Trigonal Li2Cd2PAs from first principles

This crystal was built from Li2Cd2PSb (R3m; itself a constructed crystal) by replacing Sb by As.

How was it computed?
The geometry is from r2SCAN (VASP, 520 eV cutoff) under symmetry constraints. Single-point runs followed with the hybrid HSE06 (VASP).

Computing times, on virtual CPUs of a shared Intel Xeon server
Method | k-points | One run
r2SCAN (VASP) | 10×10×10 | not given
r2SCAN (GPAW) | 10×10×10 | 7 min on 8 CPUs
TPSS (VASP) | 10×10×10 | not given
PBEsol0 (VASP) | 4×4×4 | not given
HSE06 (VASP) | 10×10×10 | not given
One run is the wall time to compute the 6-atom cell from scratch, at fixed geometry with those k-points, plus any analysis of its bands, orbitals and charges, which differs between methods. HSE06 (VASP) takes its exact exchange from every second k-point along each axis. Semilocal runs correct the energies, forces and stresses of PBEsol0 (VASP) for a coarse k-mesh, and a single run's time leaves them out.

The formation energy's elemental references include orthorhombic P. For the thermal conductivity, force constants were fitted to randomly displaced supercells, with k-meshes of their own, for the phonons' Boltzmann equation with three-phonon, four-phonon and isotope scattering. The crystal is perfect, ordered and at its 0 K volume, and conduction and scattering by electrons are left out. With r2SCAN or PBEsol, half of about 90 measured crystals came within a fifth and nine in ten within a factor of 2, not counting the softest and most anharmonic, for which no value is given. Where no program gave Born charges under r2SCAN, PBEsol's were used, which in eleven tests changed a value by up to 4%. Where vibrations are sensitive to thermal motion, as here, PBEsol has typically come out a sixth too low. A random alloy can conduct several times less than an ordered one, and tens of times less if its masses differ widely.

Where are the atoms?
The crystal is trigonal, R3m (No. 160, hexagonal axes), with a = 4.376 Å, c = 21.427 Å. Its sites are Li 3a (0, 0, 0.0059), 3a (0, 0, 0.5086); P 3a (0, 0, 0.8824); Cd 3a (0, 0, 0.7593), 3a (0, 0, 0.2550); As 3a (0, 0, 0.3819).

What does the calculation predict?
Band gap (eV): r2SCAN gives 0.73, HSE06 gives 1.02
Formation energy (eV/atom): r2SCAN gives −0.585
Volume per atom (Å³): r2SCAN gives 19.74
Mean lattice thermal conductivity at 300 K (W/(m K)): r2SCAN gives 4.11

In r2SCAN the gap is direct; the valence edge is mainly As p and P p; the conduction edge is mainly Cd s, P s and As s. PBEsol+D3 in the program GPAW disagrees on the band gap, giving 0.16 eV. The hybrid PBEsol0 in the program VASP disagrees on the band gap, giving 1.51 eV. TM in the program VASP has no result, as its relaxation didn't settle in 14 steps.

What is known of its stability?
At 0 K, PBEsol in the program VASP finds no imaginary vibration at the zone centre.